Relaxed structures from a DFT study of one He atom in amorphous silicon oxycarbide with 9% C and no H (modelled as Si42C10O64)

They can include metastable forms, forms that only their symmetry keeps from distorting, and reference structures, such as a clean host or a free molecule. Many lattices were held, and may come from another functional. Learned potentials proposed many of the starting structures, and made any amorphous part.

A cell of the film with one added He (10 C, 1 He, 64 O and 42 Si atoms), relaxed in r2SCAN+rVV10:
117
Lattice="11.5211 0.0333 0.2848 0.0338 11.5168 0.5109 0.2905 0.5199 11.7174" pbc="T T T"
O 0.25 8.83 0.476
Si 11.068 0.721 0.601
Si 7.92 7.412 0.65
O 4.88 2.652 0.843
C 4.299 5.515 0.866
O 9.731 1.333 1.32
O 1.624 4.451 1.406
O 11.362 6.426 1.435
Si 0.416 3.324 1.497
O 6.971 4.503 1.506
O 2.723 1.245 1.592
Si 9.979 5.591 1.618
O 6.616 7.092 1.567
O 8.795 8.415 1.597
Si 5.885 5.701 1.869
O 10.471 4.09 1.954
Si 0.529 9.286 2
Si 3.995 2.139 2.095
Si 2.95 5.114 2.135
C 0.266 11.116 2.178
O 7.416 1.408 2.348
Si 1.494 0.649 2.523
O 1.985 8.836 2.527
Si 8.927 1.035 2.67
O 9.275 6.245 2.92
O 4.887 1.127 2.994
C 0.761 2.309 3.078
O 2.588 6.43 3.059
Si 9.21 7.877 3.099
C 3.58 3.656 3.152
O 5.545 5.601 3.449
Si 6.333 1.605 3.517
C 10.761 8.68 3.624
O 9.072 10.974 3.588
Si 2.468 7.908 3.769
Si 10.583 10.485 3.846
O 6.312 3.16 3.871
O 9.559 1.736 3.99
Si 2.099 3.186 4.095
Si 5.102 4.179 4.113
O 8.097 8.055 4.249
O 2.185 11.195 4.184
O 3.899 8.533 4.258
Si 10.903 2.357 4.624
O 1.408 4.546 4.684
O 6.811 0.812 4.804
O 10.441 3.847 5.101
O 2.564 2.183 5.299
Si 11.194 7.996 5.349
C 1.425 8.419 5.337
Si 1.357 10.334 5.315
O 11.304 10.823 5.274
O 11.017 6.379 5.411
O 5.898 7.708 5.643
O 5.049 4.292 5.721
Si 11.508 4.885 5.713
O 3.606 6.456 5.686
Si 4.331 7.937 5.705
Si 7.38 8.285 5.658
O 7.346 9.868 5.919
O 11.57 1.703 5.994
Si 1.559 1.348 6.261
O 4.969 10.895 6.418
Si 6.567 11.19 6.382
Si 4.174 5.26 6.638
O 10.342 8.579 6.64
O 8.069 7.555 6.923
C 1.931 11.054 6.884
O 0.269 4.55 7
O 2.96 4.397 7.216
Si 1.872 8.047 7.198
C 3.681 8.61 7.369
Si 3.711 10.544 7.386
O 1.84 1.758 7.813
O 5.01 6.041 7.781
O 1.647 6.555 7.814
Si 9.226 8.272 7.802
O 7.212 11.7 7.765
Si 1.578 4.924 7.878
He 8.154 4.647 8.037
O 0.877 8.944 8.187
Si 0.915 10.548 8.39
Si 4.644 7.445 8.527
O 8.693 9.632 8.521
O 3.97 11.556 8.686
Si 2.654 0.787 8.875
O 11.05 11.413 8.882
O 9.68 7.233 8.954
O 6.004 8.172 9.028
Si 7.834 10.924 9.036
O 1.566 4.188 9.303
O 10.447 2.409 9.52
Si 10.29 0.779 9.554
O 1.761 10.995 9.725
O 3.869 6.938 9.86
O 6.521 10.547 9.939
O 8.768 11.901 9.914
O 10.712 5.039 10.026
O 2.845 1.779 10.114
Si 10.264 6.579 10.313
Si 6.23 9.032 10.394
Si 2.201 3.257 10.476
Si 10.525 3.561 10.692
O 11.609 7.456 10.655
O 3.58 4.101 10.816
O 6.471 4.732 10.873
O 7.649 8.626 11.042
O 8.984 3.691 11.349
Si 3.981 7.382 11.424
O 4.957 8.721 11.373
C 0.585 2.943 11.538
O 10.932 11.899 11.522
Si 4.97 4.475 11.592
Si 7.931 4.885 11.722
Si 0.835 7.821 11.737
C 9.132 6.407 11.813
O 2.435 7.672 11.793

A cell of the film with one added He (10 C, 1 He, 64 O and 42 Si atoms), relaxed in r2SCAN+rVV10:
117
Lattice="11.5211 0.0333 0.2848 0.0338 11.5168 0.5109 0.2905 0.5199 11.7174" pbc="T T T"
O 0.26 8.839 0.464
Si 11.077 0.731 0.59
Si 7.929 7.422 0.639
O 4.889 2.662 0.832
C 4.308 5.525 0.855
O 9.74 1.343 1.309
O 1.633 4.461 1.395
O 11.371 6.438 1.427
Si 0.425 3.335 1.486
O 6.98 4.513 1.496
O 2.732 1.255 1.581
Si 9.988 5.602 1.608
O 6.626 7.102 1.556
O 8.804 8.425 1.586
O 10.48 4.1 1.944
Si 5.894 5.711 1.859
He 5.93 10.145 1.87
Si 0.538 9.296 1.988
Si 4.004 2.15 2.084
Si 2.959 5.125 2.123
C 0.276 11.126 2.167
O 7.425 1.419 2.337
Si 1.504 0.659 2.512
O 1.995 8.847 2.515
Si 8.935 1.044 2.659
O 9.282 6.255 2.909
O 4.896 1.138 2.984
O 2.597 6.44 3.048
C 0.77 2.32 3.067
C 3.589 3.666 3.14
Si 9.218 7.888 3.088
O 5.554 5.612 3.438
Si 6.342 1.616 3.507
C 10.771 8.691 3.612
O 9.08 10.983 3.575
Si 2.478 7.919 3.758
Si 10.592 10.495 3.834
O 6.321 3.171 3.86
O 9.568 1.746 3.979
Si 2.108 3.196 4.083
Si 5.11 4.189 4.103
O 8.107 8.066 4.24
O 3.909 8.543 4.247
O 2.194 11.206 4.173
Si 10.912 2.368 4.613
O 1.417 4.556 4.673
O 6.821 0.822 4.792
O 10.45 3.858 5.089
O 2.573 2.193 5.287
Si 11.203 8.007 5.337
C 1.434 8.43 5.325
Si 1.366 10.345 5.304
O 11.313 10.833 5.262
O 11.025 6.39 5.4
O 5.907 7.717 5.632
Si 7.389 8.295 5.648
O 5.056 4.302 5.711
Si 11.517 4.895 5.701
O 3.615 6.466 5.674
Si 4.341 7.947 5.694
O 7.353 9.878 5.91
O 11.579 1.714 5.982
Si 1.568 1.358 6.25
O 4.977 10.907 6.407
Si 6.576 11.201 6.372
Si 4.181 5.27 6.627
O 10.35 8.591 6.627
O 8.078 7.566 6.914
C 1.939 11.064 6.873
O 0.276 4.561 6.989
O 2.966 4.408 7.205
Si 1.88 8.058 7.187
C 3.69 8.62 7.357
Si 3.72 10.555 7.375
O 1.848 1.769 7.802
O 5.017 6.05 7.77
O 1.654 6.566 7.802
Si 9.236 8.283 7.791
O 7.222 11.711 7.754
Si 1.585 4.935 7.867
O 0.886 8.954 8.176
Si 0.922 10.559 8.379
Si 4.652 7.454 8.516
O 8.703 9.643 8.51
O 3.978 11.566 8.676
Si 2.662 0.798 8.864
O 9.692 7.244 8.943
O 11.057 11.423 8.871
O 6.012 8.18 9.018
Si 7.843 10.935 9.026
O 1.574 4.2 9.293
Si 10.298 0.789 9.544
O 10.455 2.418 9.509
O 1.768 11.006 9.714
O 3.875 6.949 9.849
O 6.529 10.556 9.927
O 8.776 11.911 9.905
O 10.718 5.048 10.013
O 2.854 1.79 10.103
Si 10.273 6.589 10.301
Si 6.239 9.042 10.384
Si 2.209 3.268 10.464
O 11.62 7.462 10.645
Si 10.533 3.571 10.681
O 3.589 4.112 10.805
O 6.48 4.741 10.863
O 7.657 8.636 11.032
O 8.993 3.7 11.339
Si 3.99 7.392 11.413
O 4.966 8.731 11.362
C 0.594 2.953 11.527
O 10.94 11.909 11.511
Si 4.98 4.485 11.581
Si 7.94 4.895 11.712
Si 0.845 7.83 11.727
C 9.142 6.418 11.802
O 2.444 7.68 11.785

A cell of the film with one added He (10 C, 1 He, 64 O and 42 Si atoms), relaxed in r2SCAN+rVV10:
117
Lattice="11.5211 0.0333 0.2848 0.0338 11.5168 0.5109 0.2905 0.5199 11.7174" pbc="T T T"
O 0.243 8.838 0.463
Si 11.059 0.73 0.59
Si 7.912 7.421 0.638
O 4.871 2.661 0.831
C 4.29 5.524 0.854
O 9.722 1.342 1.309
O 1.615 4.46 1.393
O 11.353 6.436 1.425
Si 0.407 3.333 1.485
O 6.962 4.512 1.495
O 2.714 1.254 1.58
Si 9.97 5.601 1.606
O 6.608 7.1 1.555
O 8.787 8.424 1.585
O 10.463 4.099 1.942
Si 5.877 5.71 1.858
Si 0.52 9.295 1.987
Si 3.986 2.149 2.083
Si 2.941 5.123 2.123
C 0.257 11.124 2.166
O 7.407 1.417 2.336
He 6.063 9.994 2.423
Si 1.485 0.658 2.511
O 1.977 8.846 2.514
Si 8.917 1.044 2.659
O 9.265 6.254 2.908
O 4.877 1.137 2.983
O 2.578 6.439 3.047
C 0.752 2.318 3.066
C 3.571 3.665 3.14
Si 9.201 7.887 3.087
O 5.536 5.611 3.437
Si 6.324 1.615 3.505
C 10.753 8.689 3.612
O 9.063 10.982 3.575
Si 2.459 7.917 3.757
Si 10.574 10.494 3.833
O 6.303 3.17 3.858
O 9.55 1.745 3.978
Si 2.09 3.195 4.083
Si 5.092 4.188 4.101
O 8.089 8.066 4.238
O 3.89 8.541 4.246
O 2.176 11.205 4.172
Si 10.894 2.367 4.612
O 1.399 4.555 4.672
O 6.802 0.821 4.791
O 10.432 3.857 5.088
O 2.555 2.191 5.286
Si 11.185 8.005 5.336
C 1.416 8.428 5.325
Si 1.348 10.343 5.303
O 11.295 10.832 5.262
O 11.007 6.389 5.399
O 5.889 7.715 5.63
Si 7.37 8.294 5.646
O 5.039 4.3 5.709
Si 11.5 4.894 5.7
O 3.597 6.464 5.674
Si 4.323 7.945 5.693
O 7.333 9.877 5.909
O 11.561 1.713 5.981
Si 1.55 1.357 6.249
O 4.959 10.907 6.407
Si 6.557 11.2 6.371
Si 4.164 5.268 6.626
O 10.333 8.59 6.627
O 8.06 7.565 6.912
C 1.921 11.062 6.873
O 0.259 4.56 6.988
O 2.949 4.406 7.204
Si 1.863 8.056 7.187
C 3.673 8.619 7.356
Si 3.701 10.553 7.375
O 1.83 1.767 7.801
O 5 6.049 7.769
O 1.637 6.564 7.802
Si 9.218 8.281 7.79
O 7.205 11.711 7.752
Si 1.568 4.934 7.866
O 0.868 8.952 8.176
Si 0.904 10.557 8.378
Si 4.635 7.452 8.515
O 8.685 9.642 8.509
O 3.959 11.564 8.677
Si 2.644 0.796 8.863
O 9.673 7.243 8.942
O 11.039 11.421 8.87
O 5.996 8.178 9.018
Si 7.825 10.934 9.024
O 1.557 4.198 9.291
Si 10.28 0.788 9.543
O 10.437 2.417 9.508
O 1.749 11.005 9.713
O 3.859 6.947 9.849
O 6.51 10.555 9.924
O 8.758 11.909 9.904
O 10.701 5.047 10.011
O 2.835 1.788 10.102
Si 10.256 6.588 10.3
Si 6.222 9.041 10.382
Si 2.191 3.266 10.464
O 11.602 7.462 10.643
Si 10.515 3.57 10.68
O 3.571 4.11 10.805
O 6.462 4.74 10.861
O 7.64 8.638 11.032
O 8.975 3.7 11.337
Si 3.973 7.391 11.413
O 4.949 8.73 11.362
C 0.576 2.952 11.526
O 10.921 11.908 11.51
Si 4.962 4.484 11.58
Si 7.922 4.894 11.71
Si 0.827 7.829 11.726
C 9.123 6.417 11.8
O 2.426 7.679 11.783

A cell of the film with one added He (10 C, 1 He, 64 O and 42 Si atoms), relaxed in r2SCAN+rVV10:
117
Lattice="11.5211 0.0333 0.2848 0.0338 11.5168 0.5109 0.2905 0.5199 11.7174" pbc="T T T"
O 0.248 8.832 0.475
Si 11.064 0.724 0.601
Si 7.917 7.414 0.649
O 4.877 2.655 0.843
C 4.295 5.518 0.865
O 9.726 1.334 1.32
O 1.62 4.454 1.405
O 11.359 6.43 1.435
Si 0.413 3.327 1.496
O 6.967 4.507 1.505
O 2.719 1.249 1.592
Si 9.976 5.594 1.617
O 6.613 7.095 1.567
O 8.789 8.418 1.598
Si 5.881 5.704 1.869
O 10.468 4.093 1.953
Si 0.526 9.289 1.999
Si 3.991 2.143 2.095
Si 2.946 5.118 2.134
C 0.262 11.118 2.177
O 7.411 1.407 2.349
Si 1.49 0.652 2.522
O 1.983 8.841 2.526
Si 8.922 1.036 2.67
O 9.271 6.247 2.919
He 6.247 9.954 2.895
O 4.882 1.132 2.996
C 0.757 2.313 3.078
O 2.584 6.433 3.058
Si 9.207 7.88 3.099
C 3.576 3.66 3.151
O 5.54 5.605 3.448
Si 6.329 1.609 3.518
C 10.759 8.683 3.623
O 9.068 10.975 3.587
Si 2.464 7.911 3.768
Si 10.58 10.487 3.845
O 6.309 3.165 3.867
O 9.555 1.739 3.989
Si 2.095 3.19 4.094
Si 5.098 4.182 4.112
O 2.179 11.2 4.185
O 8.101 8.056 4.254
O 3.894 8.537 4.258
Si 10.899 2.36 4.624
O 1.405 4.549 4.683
O 6.806 0.819 4.806
O 10.437 3.85 5.101
O 2.561 2.187 5.298
Si 11.19 7.999 5.348
C 1.42 8.422 5.336
Si 1.353 10.337 5.315
O 11.3 10.826 5.274
O 11.012 6.382 5.412
O 5.894 7.718 5.641
O 5.045 4.293 5.72
Si 11.505 4.887 5.712
O 3.605 6.458 5.684
Si 4.327 7.941 5.704
Si 7.377 8.291 5.658
O 7.344 9.875 5.917
O 11.567 1.707 5.993
Si 1.556 1.351 6.26
O 4.965 10.896 6.417
Si 6.563 11.194 6.383
Si 4.172 5.263 6.637
O 10.336 8.583 6.638
O 8.062 7.561 6.926
C 1.927 11.056 6.884
O 0.266 4.552 6.999
O 2.957 4.402 7.217
Si 1.867 8.05 7.198
C 3.677 8.612 7.368
Si 3.707 10.546 7.385
O 1.839 1.761 7.811
O 5.009 6.045 7.778
O 1.642 6.558 7.813
Si 9.222 8.276 7.802
O 7.206 11.703 7.766
Si 1.575 4.927 7.878
O 0.872 8.947 8.186
Si 0.91 10.551 8.389
Si 4.641 7.447 8.525
O 8.69 9.636 8.521
O 3.967 11.558 8.686
Si 2.651 0.79 8.874
O 11.046 11.416 8.882
O 9.678 7.236 8.953
O 6 8.177 9.026
Si 7.83 10.928 9.037
O 1.563 4.191 9.303
O 10.444 2.412 9.519
Si 10.286 0.783 9.554
O 1.757 10.998 9.724
O 3.867 6.939 9.859
O 6.518 10.55 9.942
O 8.764 11.906 9.914
O 10.707 5.042 10.024
O 2.841 1.781 10.114
Si 10.261 6.582 10.311
Si 6.227 9.034 10.394
Si 2.197 3.259 10.475
Si 10.521 3.564 10.691
O 11.606 7.458 10.654
O 3.577 4.103 10.816
O 6.468 4.733 10.872
O 7.646 8.626 11.041
O 8.981 3.693 11.348
Si 3.978 7.384 11.422
O 4.954 8.723 11.372
C 0.581 2.946 11.538
O 10.927 11.903 11.521
Si 4.967 4.477 11.592
Si 7.928 4.887 11.722
Si 0.832 7.824 11.736
C 9.129 6.41 11.812
O 2.432 7.674 11.791

A cell of the film with one added He (10 C, 1 He, 64 O and 42 Si atoms), relaxed in r2SCAN+rVV10:
117
Lattice="11.5211 0.0333 0.2848 0.0338 11.5168 0.5109 0.2905 0.5199 11.7174" pbc="T T T"
O 0.23 8.845 0.492
Si 11.046 0.737 0.619
Si 7.901 7.424 0.667
O 4.861 2.667 0.864
C 4.279 5.529 0.884
O 9.706 1.347 1.335
O 1.603 4.467 1.424
Si 0.395 3.34 1.516
O 6.951 4.519 1.524
O 11.341 6.443 1.454
O 2.7 1.265 1.611
Si 9.958 5.607 1.636
O 6.597 7.106 1.585
O 8.774 8.429 1.613
Si 5.865 5.716 1.888
O 10.45 4.105 1.973
Si 0.507 9.301 2.016
Si 3.974 2.156 2.116
Si 2.929 5.13 2.153
C 0.245 11.132 2.196
O 7.391 1.418 2.37
Si 1.472 0.665 2.541
O 1.963 8.852 2.544
Si 8.904 1.048 2.686
He 6.349 9.983 2.668
O 9.253 6.261 2.937
O 4.863 1.145 3.018
C 0.739 2.326 3.097
O 2.567 6.446 3.076
Si 9.189 7.893 3.116
C 3.558 3.673 3.171
Si 6.31 1.623 3.539
O 5.523 5.62 3.467
C 10.74 8.696 3.641
O 9.051 10.988 3.604
Si 2.446 7.924 3.786
O 6.291 3.18 3.883
Si 10.562 10.5 3.863
O 9.538 1.752 4.005
Si 2.076 3.203 4.113
Si 5.08 4.197 4.132
O 2.163 11.211 4.201
O 8.079 8.071 4.269
O 3.875 8.553 4.276
Si 10.88 2.373 4.642
O 1.386 4.563 4.702
O 6.785 0.84 4.833
O 10.418 3.862 5.122
O 2.541 2.199 5.317
Si 1.336 10.35 5.332
O 11.283 10.838 5.291
O 10.993 6.395 5.432
Si 11.171 8.012 5.367
C 1.402 8.434 5.354
O 5.03 4.309 5.74
Si 11.486 4.9 5.731
O 3.588 6.473 5.702
O 5.876 7.736 5.66
Si 4.309 7.956 5.722
Si 7.36 8.308 5.676
O 7.329 9.893 5.933
O 11.547 1.718 6.012
Si 1.536 1.363 6.279
O 4.947 10.907 6.434
Si 6.545 11.208 6.403
Si 4.155 5.278 6.656
O 10.318 8.598 6.656
O 8.044 7.578 6.944
C 1.909 11.069 6.901
O 0.249 4.564 7.018
O 2.941 4.416 7.234
Si 1.849 8.063 7.215
C 3.657 8.626 7.386
Si 3.689 10.56 7.403
O 1.818 1.774 7.83
O 4.991 6.062 7.797
O 1.624 6.571 7.83
Si 9.204 8.291 7.821
O 7.183 11.713 7.79
Si 1.558 4.94 7.896
O 0.854 8.959 8.204
Si 0.893 10.563 8.407
Si 4.622 7.464 8.544
O 8.672 9.65 8.542
O 3.949 11.573 8.703
Si 2.633 0.802 8.892
O 11.03 11.429 8.899
O 9.66 7.251 8.972
O 5.978 8.199 9.044
Si 7.812 10.942 9.06
O 1.547 4.205 9.322
O 10.43 2.426 9.535
Si 10.271 0.797 9.571
O 1.741 11.009 9.741
O 3.849 6.955 9.879
O 8.749 11.923 9.93
O 10.69 5.055 10.039
O 6.506 10.566 9.973
O 2.823 1.794 10.132
Si 10.244 6.595 10.329
Si 6.21 9.049 10.416
Si 2.18 3.272 10.494
Si 10.505 3.578 10.708
O 11.591 7.469 10.672
O 3.561 4.114 10.836
O 6.451 4.743 10.892
O 7.628 8.632 11.057
O 8.965 3.706 11.366
Si 3.962 7.397 11.443
O 4.938 8.736 11.396
O 10.913 11.916 11.538
C 0.564 2.959 11.556
Si 4.951 4.488 11.612
Si 7.911 4.899 11.74
C 9.113 6.421 11.83
O 2.414 7.686 11.812
Si 0.816 7.836 11.755

A cell of the film with one added He (10 C, 1 He, 64 O and 42 Si atoms), relaxed in r2SCAN+rVV10:
117
Lattice="11.5211 0.0333 0.2848 0.0338 11.5168 0.5109 0.2905 0.5199 11.7174" pbc="T T T"
O 0.237 8.81 0.437
Si 11.054 0.702 0.563
Si 7.906 7.392 0.612
O 4.866 2.631 0.801
C 4.285 5.495 0.826
O 9.717 1.313 1.282
O 1.61 4.431 1.367
O 11.348 6.409 1.399
Si 0.402 3.305 1.459
O 6.957 4.483 1.468
O 6.602 7.072 1.528
O 2.709 1.226 1.552
Si 9.964 5.573 1.581
O 8.78 8.396 1.559
Si 5.871 5.681 1.831
O 10.457 4.071 1.917
Si 0.515 9.266 1.961
Si 3.981 2.119 2.054
Si 2.936 5.095 2.095
C 0.252 11.096 2.14
O 7.402 1.386 2.31
Si 1.481 0.629 2.484
O 1.972 8.817 2.488
Si 8.913 1.014 2.632
O 9.258 6.226 2.881
O 4.873 1.107 2.954
C 0.748 2.29 3.039
O 2.574 6.409 3.02
C 3.566 3.636 3.112
Si 9.195 7.859 3.061
O 5.531 5.582 3.411
Si 6.318 1.585 3.478
O 9.058 10.953 3.549
C 10.747 8.661 3.585
Si 2.454 7.888 3.731
O 6.297 3.14 3.83
Si 10.57 10.465 3.807
O 9.546 1.716 3.952
Si 2.085 3.166 4.056
Si 5.087 4.159 4.074
O 2.171 11.176 4.146
O 8.084 8.038 4.213
O 3.885 8.512 4.22
Si 10.89 2.338 4.585
O 1.396 4.526 4.646
O 6.796 0.794 4.766
O 10.428 3.828 5.062
O 11.291 10.803 5.236
O 2.552 2.162 5.259
Si 11.18 7.976 5.31
C 1.411 8.399 5.298
Si 1.344 10.314 5.276
O 11.003 6.36 5.373
O 3.592 6.435 5.648
O 5.884 7.688 5.606
Si 7.365 8.266 5.621
O 5.035 4.272 5.683
Si 11.495 4.865 5.674
Si 4.317 7.916 5.667
O 7.329 9.85 5.883
O 11.557 1.684 5.955
Si 1.546 1.329 6.222
Si 6.553 11.172 6.346
O 4.954 10.88 6.382
Si 4.16 5.239 6.6
O 10.327 8.561 6.6
C 1.917 11.034 6.846
O 8.055 7.536 6.887
O 0.255 4.529 6.962
O 2.946 4.377 7.179
Si 1.858 8.027 7.16
C 3.667 8.59 7.33
Si 3.696 10.524 7.349
O 4.996 6.02 7.744
O 7.198 11.683 7.728
O 1.828 1.739 7.773
Si 1.564 4.904 7.84
O 1.632 6.535 7.775
Si 9.213 8.253 7.764
O 0.862 8.924 8.148
Si 0.899 10.529 8.351
Si 4.629 7.424 8.489
O 8.68 9.614 8.482
He 5.481 2.645 8.701
O 3.954 11.534 8.652
Si 2.639 0.767 8.838
O 11.034 11.394 8.843
O 9.669 7.216 8.917
O 5.989 8.15 8.991
Si 7.82 10.906 8.998
O 1.551 4.169 9.265
Si 10.276 0.76 9.516
O 10.433 2.389 9.481
O 1.744 10.976 9.686
O 3.851 6.92 9.822
O 6.507 10.526 9.9
O 8.753 11.882 9.877
O 10.696 5.019 9.985
O 2.828 1.759 10.077
Si 10.251 6.559 10.274
Si 2.186 3.238 10.438
Si 6.217 9.012 10.356
O 11.599 7.432 10.617
Si 10.511 3.542 10.653
O 3.567 4.082 10.776
O 6.458 4.712 10.834
O 7.635 8.606 11.003
O 8.97 3.671 11.311
O 4.943 8.701 11.335
Si 3.968 7.362 11.386
C 0.571 2.924 11.5
O 10.917 11.88 11.484
Si 4.957 4.455 11.552
Si 7.917 4.866 11.684
Si 0.822 7.801 11.7
C 9.119 6.388 11.775
O 2.421 7.651 11.758

A cell of the film with one added He (10 C, 1 He, 64 O and 42 Si atoms), relaxed in r2SCAN+rVV10:
117
Lattice="12.1767 0.158 0.2167 0.1586 11.6059 -0.4266 0.2166 -0.4225 12.1184" pbc="T T T"
Si 0.808 10.445 -0.281
Si 2.37 4.038 0.129
O 7.182 9.495 0.177
Si 4.469 6.005 0.276
C 4.894 7.828 0.524
C 3.711 2.784 0.559
Si 3.102 8.58 0.646
Si 11.927 4.82 0.839
Si 5.443 3.28 0.928
O 3.469 0.131 1.026
O 10.743 5.886 1.019
O 6.438 1.968 1.052
C 11.385 3.038 1.132
C 1.684 7.433 1.114
Si 9.438 2.858 1.224
O 0.526 10.08 1.272
C 8.329 4.491 1.39
Si 7.709 9.877 1.631
C 1.283 4.519 1.686
O 7.563 11.442 1.677
Si 3.145 1.527 1.789
O 3.798 5.735 1.824
O 3.149 9.623 1.889
Si 9.539 5.652 2.023
Si 0.566 8.631 1.989
O 9.257 9.662 2.027
O 1.579 1.728 2.194
O 11.286 8.122 2.235
Si 7.284 1.386 2.346
Si 2.22 6.038 2.28
Si 5.736 7.739 2.302
Si 0.515 2.952 2.392
O 8.931 7.075 2.418
O 8.772 2.036 2.487
O 5.699 3.871 2.45
O 6.39 6.297 2.582
O 6.895 8.847 2.566
Si 6.997 4.791 2.723
Si 9.813 8.374 2.794
O 5.239 10.841 2.989
O 3.935 1.562 3.205
Si 4.062 9.739 3.199
O 10.194 4.91 3.325
O 4.635 8.226 3.417
O 0.947 8.841 3.553
O 6.489 1.493 3.772
O 2.018 6.515 3.856
Si 5.08 0.753 4.021
O 12.207 3.082 4.165
O 7.707 4.551 4.174
O 9.788 8.44 4.403
O 3.158 10.315 4.377
Si 9.268 4.616 4.641
Si 1.134 7.675 4.663
O 9.821 3.233 5.282
O 11.897 7.133 5.27
O 9.519 5.934 5.544
Si 10.303 7.364 5.5
Si 3.473 11.404 5.537
O 4.697 0.577 5.6
Si 11.412 2.975 5.584
O 2.146 0.907 5.958
O 1.71 8.426 5.998
O 11.752 1.581 6.356
O 11.791 4.141 6.655
O 9.955 8.024 6.913
O 3.345 10.461 6.864
O 0.808 10.896 6.94
Si 0.873 0.874 6.966
Si 1.906 9.669 7.054
Si 11.142 4.536 8.1
O 1.326 1.827 8.204
O 9.589 4.022 8.244
O 11.292 6.141 8.207
Si 10.333 7.428 8.355
O 1.858 9.052 8.54
O 2.355 4.344 8.803
O 7.047 3.342 9.126
O 11.036 8.696 9.063
Si 1.325 3.115 9.225
O 4.958 4.919 9.166
O 9.029 6.894 9.161
O 3.36 6.967 9.218
Si 8.662 3.266 9.346
O 11.986 3.848 9.289
O 9.145 1.716 9.451
Si 3.432 5.343 9.542
He 6.632 0.054 9.573
Si 2.316 8.126 9.767
O 4.653 2.461 9.96
Si 5.705 3.72 9.978
O 9.882 10.941 10.078
O 6.878 7.853 10.223
O 1.146 7.169 10.398
Si 10.57 9.499 10.384
O 3.612 0.142 10.587
Si 8.417 7.409 10.562
Si 9.891 0.936 10.658
O 11.475 1.303 10.661
O 8.862 3.979 10.787
Si 3.556 1.727 10.926
C 1.811 2.462 10.914
O 5.306 9.819 11.015
O 9.497 8.514 11.091
C 2.666 9.206 11.278
O 11.887 9.714 11.259
Si 3.901 10.568 11.266
O 0.513 4.938 11.365
C 3.181 5.201 11.369
Si 6.116 8.512 11.501
Si 0.369 1.465 11.634
Si 1.576 6.159 11.602
O 8.236 6.279 11.714
C 6.059 4.261 11.792
Si 7.908 4.69 11.91
O 0.965 0.021 12.107
O 9.284 1.485 12.061

A cell of the film with one added He (10 C, 1 He, 64 O and 42 Si atoms), relaxed in r2SCAN+rVV10:
117
Lattice="12.1767 0.158 0.2167 0.1586 11.6059 -0.4266 0.2166 -0.4225 12.1184" pbc="T T T"
Si 0.812 10.445 -0.28
Si 2.376 4.038 0.13
O 7.177 9.517 0.171
Si 4.475 6.005 0.276
C 4.901 7.83 0.521
C 3.717 2.782 0.56
Si 3.108 8.581 0.646
Si 11.934 4.819 0.841
Si 5.45 3.277 0.929
O 3.478 0.129 1.022
O 10.75 5.886 1.022
O 6.443 1.963 1.056
C 11.391 3.037 1.133
C 1.691 7.433 1.115
Si 9.444 2.859 1.226
O 0.531 10.081 1.273
C 8.336 4.49 1.39
Si 7.717 9.878 1.625
C 1.29 4.519 1.688
O 7.582 11.442 1.696
Si 3.151 1.524 1.788
O 3.805 5.736 1.825
O 3.156 9.623 1.89
Si 9.547 5.649 2.026
Si 0.573 8.631 1.99
O 9.266 9.65 2.008
O 1.585 1.726 2.193
O 11.295 8.118 2.239
Si 2.227 6.039 2.281
Si 5.745 7.737 2.297
Si 7.291 1.388 2.352
Si 0.521 2.95 2.393
O 8.939 7.069 2.427
O 8.777 2.042 2.49
O 5.706 3.869 2.451
O 6.397 6.295 2.577
O 6.905 8.844 2.557
Si 7.004 4.79 2.722
Si 9.819 8.372 2.792
O 5.247 10.84 2.988
O 3.94 1.558 3.205
Si 4.072 9.736 3.198
O 10.203 4.903 3.326
O 4.645 8.225 3.415
O 0.954 8.844 3.554
O 6.494 1.496 3.776
He 10.718 0.178 3.878
O 2.025 6.517 3.857
Si 5.086 0.752 4.021
O 12.213 3.078 4.166
O 7.714 4.551 4.174
O 9.794 8.447 4.401
O 3.168 10.308 4.378
Si 9.275 4.616 4.641
Si 1.14 7.677 4.663
O 9.828 3.234 5.286
O 11.901 7.136 5.267
O 9.524 5.937 5.54
Si 10.308 7.368 5.497
Si 3.48 11.4 5.538
O 4.703 0.572 5.601
Si 11.42 2.976 5.586
O 2.151 0.901 5.955
O 1.713 8.427 6
O 11.759 1.584 6.362
O 11.799 4.144 6.654
O 9.961 8.025 6.913
O 3.35 10.459 6.866
O 0.813 10.897 6.943
Si 0.881 0.874 6.967
Si 1.91 9.669 7.056
Si 11.151 4.537 8.1
O 1.339 1.828 8.203
O 9.598 4.022 8.245
O 11.301 6.142 8.208
Si 10.34 7.428 8.354
O 1.861 9.051 8.542
O 2.363 4.345 8.804
O 7.054 3.346 9.126
O 11.04 8.697 9.065
Si 1.333 3.115 9.225
O 4.965 4.921 9.169
O 9.037 6.891 9.161
O 3.365 6.968 9.22
Si 8.668 3.268 9.347
O 11.995 3.848 9.288
O 9.146 1.716 9.453
Si 3.439 5.344 9.544
Si 2.32 8.126 9.768
O 4.661 2.462 9.963
Si 5.712 3.722 9.98
O 9.885 10.941 10.079
O 6.885 7.85 10.223
O 1.151 7.167 10.399
Si 10.573 9.499 10.385
O 3.613 0.144 10.585
Si 8.423 7.407 10.561
Si 9.895 0.936 10.659
O 11.479 1.303 10.661
O 8.868 3.981 10.788
Si 3.562 1.728 10.926
C 1.816 2.462 10.915
O 5.305 9.814 10.997
O 9.499 8.514 11.092
C 2.668 9.206 11.279
O 11.89 9.714 11.261
Si 3.903 10.568 11.261
O 0.519 4.937 11.367
C 3.187 5.2 11.371
Si 6.12 8.515 11.495
Si 0.374 1.465 11.634
Si 1.582 6.158 11.603
O 8.243 6.28 11.717
C 6.066 4.26 11.794
Si 7.914 4.691 11.911
O 0.97 0.021 12.106
O 9.29 1.484 12.064
